Relaxed point defects in ReTe2 (P-1)

Each is one defect in a periodic cell, named by the atoms that it adds and removes. Nearby atoms may have rearranged, and its site needn't be the most stable one. Unless it was free, the lattice is the bulk crystal's, which may come from another functional.

One interstitial H atom (HRe16Te32, charge +1), loosely relaxed in r2SCAN+rVV10:
49
Lattice="1.7901 -7.8819 -7.2725 -8.8253 -1.6173 -7.014 8.7444 4.664 -7.0189" pbc="T T T"
Te 0.935 -5.948 -16.341
Te -2.72 -5.657 -16.051
Te 0.758 0.653 -15.9
Te -0.814 -2.755 -15.701
Te 6.204 -2.768 -15.736
Te 2.524 -2.562 -15.503
Re -0.62 -5.247 -14.332
Re 2.369 -5.078 -14.285
Re -5.918 -7.613 -14.217
Re -2.907 -7.455 -14.192
Re 2.833 1.039 -14.178
Re -2.433 -1.316 -14.092
Re 4.606 -1.328 -14.148
Re 0.572 -1.171 -14.063
Te -2.582 -3.848 -13.115
Te 4.459 -3.842 -12.938
Te 7.818 -3.626 -12.762
Te 0.784 -3.627 -12.703
Te 0.888 2.429 -12.747
Te -0.822 -7.061 -12.479
Te 2.652 -0.787 -12.34
Te -4.465 -6.759 -12.174
Te 6.058 -0.47 -12.103
Te -0.982 -0.473 -12.042
H -2.503 -4.022 -11.437
Te 2.685 -4.335 -9.256
Te -4.356 -4.325 -9.17
Te 6.175 1.968 -9.123
Te -0.948 -4.003 -8.93
Te 2.535 2.27 -8.817
Te 0.934 -1.167 -8.595
Te 0.814 -7.223 -8.544
Te -6.107 -1.176 -8.526
Te -2.749 -0.961 -8.353
Te 4.276 -0.935 -8.449
Re 1.144 -3.624 -7.23
Re 4.138 -3.48 -7.215
Re -1.131 -5.833 -7.101
Re -2.901 -3.467 -7.129
Re 4.618 2.654 -7.103
Re 7.63 2.81 -7.073
Re -0.659 0.278 -7.009
Re 2.345 0.441 -6.982
Te -0.808 -2.234 -5.787
Te 2.547 -2.018 -5.624
Te -4.498 -2.026 -5.544
Te 0.955 -5.451 -5.392
Te 4.424 0.835 -5.268
Te 0.791 1.14 -4.962

One interstitial H atom (HRe16Te32, charge -1), relaxed in r2SCAN+rVV10:
49
Lattice="1.7901 -7.8819 -7.2725 -8.8253 -1.6173 -7.014 8.7444 4.664 -7.0189" pbc="T T T"
H 4.576 -3.684 -16.719
Te 0.939 -5.971 -16.369
Te -2.691 -5.639 -16.058
Te 0.801 0.641 -15.939
Te 6.208 -2.828 -15.828
Te -0.805 -2.794 -15.713
Te 2.562 -2.588 -15.562
Re -5.887 -7.616 -14.251
Re -0.608 -5.252 -14.35
Re 2.395 -5.093 -14.342
Re -2.877 -7.463 -14.217
Re 4.637 -1.354 -14.205
Re 2.879 1.024 -14.218
Re -2.404 -1.348 -14.13
Re 0.606 -1.19 -14.108
Te 4.495 -3.874 -13.015
Te -2.551 -3.858 -12.911
Te 7.835 -3.645 -12.833
Te 0.92 2.414 -12.787
Te 0.813 -3.648 -12.749
Te -0.79 -7.07 -12.503
Te 2.692 -0.82 -12.397
Te -4.436 -6.75 -12.206
Te -0.949 -0.48 -12.094
Te 6.078 -0.512 -12.142
Te 2.731 -4.327 -9.285
Te -4.304 -4.337 -9.215
Te 6.221 1.924 -9.179
Te -0.906 -4.013 -8.972
Te 2.566 2.199 -8.892
Te 0.829 -7.224 -8.585
Te -6.073 -1.181 -8.559
Te 0.97 -1.172 -8.626
Te -2.712 -0.978 -8.374
Te 4.315 -0.955 -8.45
Re 1.189 -3.624 -7.259
Re -2.862 -3.488 -7.157
Re 4.183 -3.474 -7.24
Re 4.662 2.62 -7.173
Re -1.094 -5.838 -7.13
Re 7.661 2.798 -7.13
Re -0.627 0.264 -7.029
Re 2.376 0.408 -6.975
Te -0.764 -2.254 -5.809
Te -4.465 -2.037 -5.579
Te 2.592 -2.034 -5.643
Te 0.979 -5.458 -5.431
Te 4.469 0.831 -5.294
Te 0.818 1.154 -4.983

One interstitial H atom (HRe16Te32, atomic moments summing to 0.7 μB), relaxed in r2SCAN+rVV10:
49
Lattice="1.7901 -7.8819 -7.2725 -8.8253 -1.6173 -7.014 8.7444 4.664 -7.0189" pbc="T T T"
H 4.589 -3.667 -16.744
Te 0.945 -5.953 -16.376
Te -2.686 -5.644 -16.062
Te 0.796 0.636 -15.932
Te 6.2 -2.824 -15.792
Te -0.803 -2.793 -15.708
Te 2.562 -2.584 -15.522
Re -5.883 -7.617 -14.251
Re -0.602 -5.254 -14.349
Re 2.402 -5.098 -14.333
Re -2.875 -7.46 -14.216
Re 4.639 -1.351 -14.182
Re 2.878 1.018 -14.215
Re -2.409 -1.348 -14.134
Re 0.602 -1.188 -14.095
Te 4.495 -3.876 -12.985
Te -2.551 -3.86 -12.925
Te 7.831 -3.646 -12.834
Te 0.923 2.408 -12.788
Te 0.811 -3.65 -12.745
Te -0.788 -7.072 -12.504
Te 2.686 -0.809 -12.378
Te -4.435 -6.744 -12.208
Te -0.964 -0.495 -12.083
Te 6.093 -0.499 -12.133
Te 2.731 -4.336 -9.291
Te -4.303 -4.343 -9.21
Te 6.227 1.931 -9.176
Te -0.909 -4.028 -8.981
Te 2.564 2.258 -8.896
Te 0.843 -7.229 -8.57
Te -6.07 -1.184 -8.552
Te 0.968 -1.171 -8.639
Te 4.318 -0.962 -8.451
Te -2.719 -0.975 -8.379
Re 1.181 -3.635 -7.27
Re -2.857 -3.489 -7.159
Re 4.181 -3.477 -7.248
Re 4.654 2.62 -7.171
Re -1.087 -5.838 -7.132
Re 7.658 2.793 -7.116
Re -0.629 0.265 -7.05
Re 2.369 0.407 -7.019
Te -0.768 -2.245 -5.833
Te 2.587 -2.035 -5.661
Te -4.463 -2.043 -5.581
Te 0.987 -5.451 -5.428
Te 4.453 0.818 -5.308
Te 0.823 1.122 -5.001

One interstitial Al atom (AlRe16Te32, charge +3), loosely relaxed in r2SCAN+rVV10:
49
Lattice="1.7901 -7.8819 -7.2725 -8.8253 -1.6173 -7.014 8.7444 4.664 -7.0189" pbc="T T T"
Te 0.899 -5.973 -16.375
Te -2.737 -5.677 -16.045
Te 0.735 0.621 -15.92
Te 6.217 -2.798 -15.784
Te -0.86 -2.797 -15.713
Te 2.478 -2.582 -15.569
Re -0.668 -5.261 -14.362
Re 2.333 -5.121 -14.327
Re -5.934 -7.629 -14.194
Re -2.938 -7.477 -14.201
Re 4.586 -1.33 -14.245
Re 2.808 1.034 -14.181
Re -2.455 -1.36 -14.119
Re 0.54 -1.213 -14.081
Te 4.419 -3.829 -13.134
Te -2.605 -3.886 -12.878
Te 7.802 -3.677 -12.789
Te 0.736 -3.678 -12.749
Te 0.854 2.401 -12.748
Te -0.845 -7.063 -12.497
Te 2.628 -0.847 -12.413
Te -4.463 -6.772 -12.163
Te 6.024 -0.552 -12.108
Te -1.024 -0.511 -12.061
Al 4.264 -2.466 -10.655
Te 2.592 -4.415 -9.286
Te -4.383 -4.264 -9.211
Te 6.16 1.934 -9.165
Te -0.99 -4.046 -8.954
Te 2.511 2.236 -8.873
Te 0.89 -1.212 -8.623
Te 0.806 -7.254 -8.546
Te -6.151 -1.201 -8.527
Te -2.783 -1.001 -8.359
Te 4.267 -1.002 -8.347
Re 1.105 -3.651 -7.248
Re 4.108 -3.515 -7.211
Re 4.602 2.609 -7.151
Re -1.156 -5.87 -7.113
Re -2.937 -3.496 -7.128
Re 7.605 2.768 -7.1
Re -0.701 0.244 -7.047
Re 2.311 0.412 -7.024
Te -0.852 -2.267 -5.816
Te 2.499 -2.067 -5.617
Te -4.527 -2.036 -5.561
Te 0.922 -5.463 -5.389
Te 4.393 0.792 -5.302
Te 0.757 1.084 -5.004

One interstitial Al atom (AlRe16Te32, charge +2, atomic moments summing to 0.7 μB), relaxed in r2SCAN+rVV10:
49
Lattice="1.7901 -7.8819 -7.2725 -8.8253 -1.6173 -7.014 8.7444 4.664 -7.0189" pbc="T T T"
Al 2.635 -4.016 -17.783
Te 0.9 -5.959 -16.345
Te -2.712 -5.649 -16.047
Te 0.768 0.616 -15.914
Te -0.842 -2.8 -15.68
Te 6.213 -2.786 -15.737
Te 2.528 -2.609 -15.364
Re -5.896 -7.603 -14.272
Re -0.636 -5.252 -14.318
Re -2.896 -7.473 -14.205
Re 2.365 -5.119 -14.241
Re 2.855 1.01 -14.196
Re -2.442 -1.353 -14.107
Re 4.625 -1.345 -14.138
Re 0.563 -1.191 -14.054
Te -2.593 -3.865 -12.891
Te 4.478 -3.877 -12.899
Te 0.894 2.431 -12.885
Te 7.82 -3.657 -12.777
Te 0.748 -3.663 -12.674
Te -0.815 -7.081 -12.481
Te 2.653 -0.798 -12.336
Te -4.413 -6.74 -12.177
Te -0.998 -0.5 -12.052
Te 6.066 -0.479 -12.1
Te 2.688 -4.31 -9.291
Te -4.334 -4.347 -9.183
Te 6.177 1.927 -9.143
Te -0.946 -4.036 -8.952
Te 2.539 2.24 -8.795
Te 0.812 -7.231 -8.589
Te -6.075 -1.186 -8.566
Te 0.937 -1.188 -8.609
Te -2.731 -0.979 -8.365
Te 4.295 -0.972 -8.441
Re 1.147 -3.626 -7.252
Re 4.148 -3.481 -7.235
Re -1.123 -5.857 -7.103
Re -2.887 -3.487 -7.136
Re 4.622 2.635 -7.12
Re 7.619 2.782 -7.1
Re -0.646 0.256 -7.012
Re 2.351 0.399 -6.989
Te -0.798 -2.249 -5.803
Te -4.48 -2.036 -5.561
Te 2.563 -2.036 -5.636
Te 0.962 -5.454 -5.431
Te 4.438 0.806 -5.278
Te 0.804 1.07 -4.947

One interstitial Al atom (AlRe32Te64, charge +1), relaxed in r2SCAN+rVV10:
97
Lattice="6.9542 12.5459 0.2536 12.3135 -1.6048 -7.2115 -3.5581 -3.2263 -14.1596" pbc="T T T"
Te 9.515 1.012 -19.736
Te 12.993 7.285 -19.608
Te 7.913 -2.426 -19.514
Te 11.397 3.862 -19.381
Te 11.414 0.356 -16.27
Te 4.414 0.325 -16.236
Te 14.937 6.597 -16.153
Te 7.876 6.589 -16.092
Te 7.799 0.631 -15.973
Te 6.221 -2.805 -15.768
Te 11.28 6.898 -15.849
Te 9.562 -2.582 -15.563
Te 9.668 3.477 -15.615
Te 2.517 -2.592 -15.516
Te 5.988 3.686 -15.39
Te 13.029 3.706 -15.43
Re 4.636 -1.362 -14.199
Re 2.839 1.006 -14.223
Re 9.862 1.035 -14.235
Re 5.845 1.17 -14.17
Re 12.884 1.186 -14.208
Re -2.461 -1.366 -14.135
Re 0.558 -1.214 -14.082
Re 7.619 -1.195 -14.133
Re 6.305 7.283 -14.081
Re 13.371 7.293 -14.139
Re 16.376 7.451 -14.094
Re 1.04 4.93 -13.99
Re 8.074 4.923 -14.036
Re 4.034 5.067 -13.954
Re 11.082 5.082 -14.001
Re 9.32 7.444 -14.041
Te 0.895 2.398 -12.857
Te 7.924 2.415 -12.807
Te 11.427 8.674 -12.709
Te 4.248 2.616 -12.593
Te 11.285 2.636 -12.629
Te 4.361 8.676 -12.648
Te 7.711 8.876 -12.459
Te 14.774 8.898 -12.517
Te 2.655 -0.886 -12.395
Te 9.685 -0.795 -12.394
Te 13.177 5.478 -12.291
Te 6.117 5.469 -12.231
Te -1.028 -0.523 -12.053
Te 6.055 -0.506 -12.12
Te 9.521 5.778 -11.983
Te 2.479 5.773 -11.928
Al 1.216 0.732 -10.649
Te 13.212 1.945 -9.219
Te 6.184 1.943 -9.129
Te 16.695 8.222 -9.088
Te 9.65 8.209 -9.003
Te 9.576 2.246 -8.898
Te 2.54 2.319 -8.77
Te 13.047 8.521 -8.772
Te 7.968 -1.184 -8.677
Te 6.017 8.506 -8.692
Te 0.937 -1.175 -8.544
Te 11.323 -0.971 -8.516
Te 4.433 5.098 -8.468
Te 11.451 5.087 -8.549
Te 4.292 -0.962 -8.415
Te 14.806 5.31 -8.391
Te 7.775 5.302 -8.297
Re 11.665 2.632 -7.188
Re 14.664 2.779 -7.167
Re 6.388 0.267 -7.079
Re 9.386 0.415 -7.063
Re 4.647 2.641 -7.088
Re 7.63 2.788 -7.078
Re 15.136 8.909 -7.06
Re -0.669 0.271 -7
Re 2.348 0.424 -6.957
Re 9.87 6.537 -6.957
Re 8.104 8.901 -6.966
Re 11.1 9.064 -6.951
Re 18.143 9.06 -7.035
Re 2.823 6.534 -6.885
Re 12.87 6.69 -6.937
Re 5.834 6.69 -6.849
Te 2.68 4.022 -5.661
Te 9.728 4.02 -5.738
Te 13.2 10.296 -5.61
Te 6.048 4.241 -5.479
Te 6.151 10.293 -5.532
Te 4.449 0.811 -5.253
Te 9.52 10.512 -5.349
Te 7.92 7.081 -5.135
Te 7.844 1.113 -5.03
Te 0.78 1.119 -4.947
Te 11.321 7.384 -4.907
Te 4.268 7.383 -4.832
Te 4.305 3.826 -1.773
Te 7.781 10.114 -1.637
Te 2.707 0.412 -1.544
Te 6.195 6.697 -1.426

One interstitial B atom (BRe16Te32, charge +1), loosely relaxed in r2SCAN+rVV10:
49
Lattice="1.7901 -7.8819 -7.2725 -8.8253 -1.6173 -7.014 8.7444 4.664 -7.0189" pbc="T T T"
Te 0.929 -5.895 -16.324
Te -2.737 -5.487 -16.116
Te 0.806 0.669 -15.835
Te 6.204 -2.751 -15.71
Te -0.836 -2.757 -15.641
Te 2.517 -2.532 -15.476
Re -2.909 -7.376 -14.366
Re -5.913 -7.572 -14.254
Re -0.663 -5.206 -14.333
Re 2.356 -5.051 -14.25
Re 4.617 -1.306 -14.099
Re 2.935 1.132 -14.064
Re -2.437 -1.313 -14.049
Re 0.559 -1.158 -14.026
Te -2.61 -3.836 -12.874
Te 4.463 -3.839 -12.906
Te 0.731 -3.648 -12.665
Te 7.84 -3.617 -12.736
Te 0.925 2.5 -12.716
Te -0.921 -7.095 -12.542
Te -4.389 -6.768 -12.258
Te 2.623 -0.845 -12.334
Te 6.163 -0.557 -12.07
Te -0.987 -0.466 -11.998
Te 4.243 2.053 -11.817
Te 2.652 -4.269 -9.276
Te -4.334 -4.305 -9.109
Te 6.237 1.976 -9.064
Te -0.991 -3.967 -8.892
Te 2.526 2.302 -8.76
Te -6.168 -1.139 -8.596
Te 0.943 -1.132 -8.574
Te 0.821 -7.224 -8.541
Te -2.715 -0.939 -8.362
Te 4.283 -0.892 -8.406
Re 1.122 -3.597 -7.226
Re 4.13 -3.414 -7.244
Re -1.097 -5.832 -7.1
Re 4.634 2.672 -7.071
Re -2.956 -3.416 -7.01
Re -0.677 0.306 -7.002
Re 7.669 2.834 -7.029
Re 2.333 0.463 -6.946
B -4.521 -1.632 -6.773
Te -0.805 -2.194 -5.748
Te 2.551 -2.016 -5.603
Te 0.993 -5.421 -5.389
Te 4.425 0.841 -5.237
Te 0.744 1.152 -4.94

One interstitial Ni atom (NiRe16Te32, charge +2), relaxed in r2SCAN+rVV10:
49
Lattice="1.7901 -7.8819 -7.2725 -8.8253 -1.6173 -7.014 8.7444 4.664 -7.0189" pbc="T T T"
Te 0.917 -5.96 -16.324
Te -2.717 -5.674 -15.974
Te 0.773 0.618 -15.933
Te 6.186 -2.857 -15.807
Te -0.839 -2.813 -15.668
Te 2.512 -2.594 -15.522
Re -0.614 -5.249 -14.286
Re 2.385 -5.108 -14.286
Re -5.936 -7.622 -14.213
Re 4.602 -1.355 -14.233
Re 2.845 1.017 -14.201
Re -2.919 -7.453 -14.087
Re -2.432 -1.361 -14.107
Re 0.579 -1.191 -14.083
Te 4.475 -3.867 -13.006
Te -2.582 -3.871 -12.889
Te 7.812 -3.669 -12.833
Te 0.879 2.402 -12.799
Te 0.802 -3.64 -12.717
Te -0.726 -6.986 -12.376
Te 2.673 -0.82 -12.382
Te 6.056 -0.557 -12.161
Te -4.627 -6.74 -12.075
Te -0.98 -0.509 -12.06
Ni -2.672 -7.92 -11.284
Te -4.341 -4.299 -9.218
Te 2.727 -4.319 -9.244
Te 6.197 1.902 -9.163
Te -0.945 -4.009 -8.983
Te 2.524 2.186 -8.848
Te 0.836 -7.251 -8.559
Te 0.936 -1.173 -8.584
Te -6.079 -1.161 -8.473
Te 4.302 -0.996 -8.379
Te -2.758 -0.953 -8.265
Re -1.147 -5.87 -7.192
Re 1.132 -3.651 -7.249
Re 4.148 -3.493 -7.154
Re 4.624 2.591 -7.155
Re -2.891 -3.499 -7.141
Re 7.636 2.767 -7.106
Re -0.651 0.264 -6.99
Re 2.355 0.417 -6.972
Te -0.807 -2.266 -5.815
Te 2.527 -2.034 -5.632
Te -4.485 -2.081 -5.526
Te 0.89 -5.481 -5.426
Te 4.448 0.814 -5.269
Te 0.823 1.118 -4.947

One interstitial Ni atom (NiRe16Te32, charge +4), loosely relaxed in r2SCAN+rVV10:
49
Lattice="1.7901 -7.8819 -7.2725 -8.8253 -1.6173 -7.014 8.7444 4.664 -7.0189" pbc="T T T"
Te 0.881 -5.91 -16.31
Te -2.673 -5.664 -15.966
Te 0.767 0.638 -15.969
Te 6.181 -2.783 -15.795
Te -0.826 -2.798 -15.678
Te 2.515 -2.591 -15.488
Re 2.378 -5.117 -14.281
Re -0.637 -5.277 -14.239
Re -4.614 -5.181 -14.165
Re -2.442 -1.297 -14.157
Re 4.595 -1.324 -14.222
Re 2.84 1.044 -14.226
Re -2.797 -7.437 -14.058
Re 0.562 -1.163 -14.109
Te 4.467 -3.853 -13.026
Te -2.579 -3.702 -12.977
Te 7.794 -3.658 -12.857
Te 0.846 2.405 -12.843
Te 0.809 -3.633 -12.709
Te -0.682 -7.222 -12.352
Te 2.646 -0.781 -12.392
Ni -2.628 -5.821 -12.054
Te -0.993 -0.451 -12.093
Te 6.034 -0.534 -12.148
Te -4.626 -7.099 -12.049
Te 2.749 -4.275 -9.254
Te -4.349 -4.296 -9.237
Te 6.174 1.946 -9.22
Te -0.946 -4.064 -9.032
Te 2.506 2.199 -8.87
Te 0.801 -7.227 -8.593
Te 0.931 -1.202 -8.629
Te -6.085 -1.111 -8.466
Te 4.306 -1.006 -8.411
Te -2.736 -0.999 -8.345
Re 1.118 -3.686 -7.279
Re 2.808 -5.953 -7.201
Re -1.163 -5.85 -7.167
Re -2.88 -3.499 -7.164
Re 4.608 2.616 -7.191
Re 7.621 2.801 -7.159
Re -0.628 0.252 -7.043
Re 2.352 0.39 -7.016
Te -0.801 -2.255 -5.833
Te 2.544 -2.096 -5.652
Te -4.478 -2.1 -5.539
Te 0.849 -5.465 -5.393
Te 4.424 0.857 -5.303
Te 0.837 1.083 -4.976

One interstitial Ni atom (NiRe16Te32), loosely relaxed in r2SCAN+rVV10:
49
Lattice="1.7901 -7.8819 -7.2725 -8.8253 -1.6173 -7.014 8.7444 4.664 -7.0189" pbc="T T T"
Te 0.949 -5.919 -16.313
Te -2.709 -5.642 -16.046
Te 0.76 0.624 -15.919
Te 6.209 -2.786 -15.762
Te -0.841 -2.793 -15.675
Te 2.513 -2.601 -15.473
Re -0.652 -5.255 -14.315
Re -5.917 -7.638 -14.237
Re -2.904 -7.461 -14.199
Re 2.386 -5.102 -14.222
Re 4.611 -1.336 -14.172
Re 2.839 1.022 -14.205
Re -2.436 -1.347 -14.089
Re 0.57 -1.179 -14.063
Te 4.521 -3.823 -12.957
Te -2.605 -3.867 -12.879
Te 7.841 -3.639 -12.784
Te 0.895 2.409 -12.769
Te 0.663 -3.61 -12.672
Te -0.825 -7.085 -12.483
Te 2.659 -0.799 -12.362
Te -4.47 -6.769 -12.188
Te 6.067 -0.474 -12.132
Te -0.988 -0.464 -12.049
Ni 2.634 -4.572 -11.607
Te -4.355 -4.343 -9.206
Te 2.686 -4.339 -9.246
Te 6.168 1.922 -9.134
Te -0.947 -4.025 -8.972
Te 2.519 2.259 -8.802
Te 0.817 -7.24 -8.571
Te 0.934 -1.171 -8.609
Te -6.097 -1.182 -8.545
Te -2.744 -0.96 -8.375
Te 4.3 -0.965 -8.432
Re 1.122 -3.639 -7.255
Re -2.899 -3.478 -7.163
Re 4.156 -3.483 -7.229
Re -1.126 -5.847 -7.129
Re 4.628 2.63 -7.116
Re 7.628 2.795 -7.1
Re -0.656 0.272 -7.013
Re 2.357 0.412 -6.984
Te -0.814 -2.251 -5.813
Te 2.553 -2.053 -5.643
Te -4.494 -2.039 -5.57
Te 0.955 -5.463 -5.412
Te 4.43 0.815 -5.27
Te 0.812 0.937 -4.893

One interstitial Ni atom (NiRe16Te32, charge -1, atomic moments summing to 0.9 μB), loosely relaxed in r2SCAN+rVV10:
49
Lattice="1.7901 -7.8819 -7.2725 -8.8253 -1.6173 -7.014 8.7444 4.664 -7.0189" pbc="T T T"
Te 0.95 -5.928 -16.321
Te -2.706 -5.651 -16.046
Te 0.764 0.622 -15.923
Te 6.207 -2.788 -15.766
Te -0.841 -2.795 -15.665
Te 2.508 -2.594 -15.468
Re -0.647 -5.256 -14.328
Re -5.918 -7.64 -14.229
Re -2.914 -7.462 -14.194
Re 2.386 -5.095 -14.239
Re 4.615 -1.337 -14.174
Re 2.843 1.024 -14.212
Re -2.439 -1.345 -14.085
Re 0.559 -1.171 -14.061
Te 4.509 -3.82 -12.956
Te -2.593 -3.871 -12.881
Te 7.838 -3.636 -12.785
Te 0.901 2.406 -12.771
Te 0.671 -3.602 -12.658
Te -0.826 -7.09 -12.477
Te 2.658 -0.81 -12.356
Te -4.473 -6.761 -12.181
Te 6.07 -0.47 -12.134
Te -0.995 -0.454 -12.044
Ni 2.631 -4.576 -11.604
Te -4.353 -4.347 -9.211
Te 2.689 -4.345 -9.248
Te 6.167 1.92 -9.135
Te -0.947 -4.023 -8.979
Te 2.516 2.258 -8.806
Te 0.818 -7.239 -8.573
Te 0.933 -1.179 -8.617
Te -6.098 -1.183 -8.54
Te -2.747 -0.955 -8.373
Te 4.299 -0.965 -8.431
Re 1.125 -3.639 -7.253
Re -2.898 -3.476 -7.169
Re 4.156 -3.482 -7.231
Re -1.126 -5.849 -7.131
Re 4.629 2.637 -7.116
Re 7.626 2.799 -7.103
Re -0.647 0.264 -7.019
Re 2.353 0.405 -6.986
Te -0.816 -2.247 -5.811
Te 2.552 -2.052 -5.645
Te -4.483 -2.034 -5.563
Te 0.952 -5.462 -5.408
Te 4.427 0.818 -5.269
Te 0.819 0.936 -4.883

One interstitial Ni atom (NiRe16Te32, charge +1, atomic moments summing to 0.7 μB), relaxed in r2SCAN+rVV10:
49
Lattice="1.7901 -7.8819 -7.2725 -8.8253 -1.6173 -7.014 8.7444 4.664 -7.0189" pbc="T T T"
Te 0.94 -5.933 -16.32
Te -2.71 -5.644 -16.044
Te 0.757 0.631 -15.919
Te 6.208 -2.788 -15.755
Te -0.844 -2.787 -15.675
Te 2.514 -2.595 -15.46
Re -0.65 -5.264 -14.315
Re -5.919 -7.631 -14.243
Re -2.903 -7.461 -14.197
Re 2.387 -5.119 -14.232
Re 4.61 -1.33 -14.171
Re 2.841 1.024 -14.207
Re -2.437 -1.345 -14.093
Re 0.562 -1.171 -14.066
Te 4.513 -3.833 -12.987
Te -2.606 -3.864 -12.883
Te 7.836 -3.638 -12.782
Te 0.895 2.415 -12.777
Te 0.678 -3.618 -12.708
Te -0.827 -7.082 -12.477
Te 2.654 -0.785 -12.36
Te -4.474 -6.779 -12.186
Te 6.063 -0.48 -12.125
Te -0.993 -0.468 -12.043
Ni 2.632 -4.55 -11.615
Te -4.349 -4.337 -9.208
Te 2.695 -4.317 -9.244
Te 6.173 1.93 -9.136
Te -0.949 -4.027 -8.974
Te 2.526 2.241 -8.808
Te 0.818 -7.244 -8.562
Te 0.937 -1.171 -8.6
Te -6.099 -1.177 -8.542
Te -2.743 -0.962 -8.364
Te 4.302 -0.966 -8.425
Re 1.122 -3.64 -7.255
Re -2.896 -3.483 -7.157
Re 4.162 -3.484 -7.22
Re -1.128 -5.847 -7.127
Re 4.63 2.623 -7.115
Re 7.626 2.794 -7.092
Re -0.658 0.265 -7.011
Re 2.36 0.409 -6.977
Te -0.815 -2.256 -5.817
Te 2.553 -2.06 -5.637
Te -4.496 -2.042 -5.574
Te 0.955 -5.461 -5.41
Te 4.436 0.812 -5.264
Te 0.811 0.95 -4.898

One interstitial Ni atom (NiRe16Te32, charge +3, atomic moments summing to 0.9 μB), relaxed in r2SCAN+rVV10:
49
Lattice="1.7901 -7.8819 -7.2725 -8.8253 -1.6173 -7.014 8.7444 4.664 -7.0189" pbc="T T T"
Te 0.878 -5.912 -16.303
Te -2.693 -5.673 -15.951
Te 0.762 0.627 -15.965
Te 6.185 -2.773 -15.808
Te -0.831 -2.808 -15.675
Te 2.511 -2.594 -15.489
Re 2.374 -5.111 -14.276
Re -5.973 -7.618 -14.242
Re -0.645 -5.28 -14.233
Re -2.434 -1.295 -14.157
Re 4.598 -1.335 -14.222
Re 2.837 1.017 -14.233
Re -2.85 -7.47 -14.083
Re -4.637 -5.156 -14.141
Re 0.561 -1.174 -14.103
Te 4.47 -3.853 -13.018
Te -2.581 -3.701 -12.957
Te 7.799 -3.649 -12.858
Te 0.859 2.393 -12.845
Te 0.8 -3.637 -12.701
Te -0.698 -7.25 -12.386
Te 2.65 -0.796 -12.39
Te 6.043 -0.534 -12.155
Ni -2.623 -5.836 -12.062
Te -0.992 -0.454 -12.087
Te -4.681 -6.999 -12.044
Te -4.342 -4.311 -9.24
Te 2.762 -4.292 -9.246
Te 6.174 1.95 -9.217
Te -0.937 -4.028 -9.01
Te 2.502 2.217 -8.865
Te 0.812 -7.23 -8.595
Te 0.947 -1.185 -8.623
Te -6.079 -1.148 -8.498
Te 4.309 -0.998 -8.403
Te -2.744 -0.978 -8.327
Re 1.145 -3.664 -7.269
Re -1.155 -5.846 -7.178
Re -2.891 -3.5 -7.167
Re 4.611 2.627 -7.19
Re 7.621 2.797 -7.151
Re -0.621 0.253 -7.039
Re 2.361 0.412 -7.01
Te -0.798 -2.275 -5.853
Te 2.54 -2.071 -5.634
Te -4.497 -2.104 -5.55
Te 0.874 -5.472 -5.426
Te 4.433 0.864 -5.306
Te 0.834 1.089 -4.971

One interstitial Co atom (CoRe16Te32, charge +3, atomic moments summing to 3.5 μB), loosely relaxed in r2SCAN+rVV10:
49
Lattice="1.7901 -7.8819 -7.2725 -8.8253 -1.6173 -7.014 8.7444 4.664 -7.0189" pbc="T T T"
Te 0.918 -5.939 -16.347
Te -2.721 -5.664 -16.047
Te 0.73 0.61 -15.961
Te -0.85 -2.805 -15.702
Te 6.213 -2.766 -15.737
Te 2.516 -2.588 -15.514
Re -5.931 -7.62 -14.255
Re -0.649 -5.284 -14.328
Re 2.407 -5.117 -14.31
Re -2.939 -7.49 -14.215
Re 4.574 -1.335 -14.169
Re 2.806 0.975 -14.243
Re -2.446 -1.336 -14.125
Re 0.554 -1.19 -14.093
Te 4.474 -3.852 -12.974
Te -2.614 -3.841 -12.95
Te 0.815 -3.633 -12.783
Te 7.831 -3.643 -12.779
Te 0.879 2.418 -12.791
Te -0.854 -7.191 -12.48
Te 2.63 -0.797 -12.355
Te -4.48 -6.793 -12.191
Te -0.995 -0.503 -12.066
Te 6.053 -0.521 -12.123
Co -0.898 -4.867 -11.367
Te 2.712 -4.319 -9.285
Te -4.35 -4.332 -9.224
Te 6.168 1.961 -9.156
Te -0.905 -4.038 -8.955
Te 2.561 2.24 -8.861
Te 0.821 -7.255 -8.572
Te -6.13 -1.203 -8.561
Te 0.958 -1.157 -8.612
Te 4.298 -0.971 -8.449
Te -2.756 -0.977 -8.337
Re 1.165 -3.637 -7.258
Re -2.87 -3.518 -7.182
Re 4.15 -3.493 -7.219
Re -1.102 -5.838 -7.102
Re 4.628 2.646 -7.124
Re 7.627 2.788 -7.098
Re -0.665 0.264 -7.026
Re 2.365 0.44 -6.998
Te -0.793 -2.267 -5.854
Te -4.521 -2.099 -5.611
Te 2.554 -2.026 -5.645
Te 0.969 -5.444 -5.392
Te 4.436 0.834 -5.273
Te 0.795 1.092 -4.98
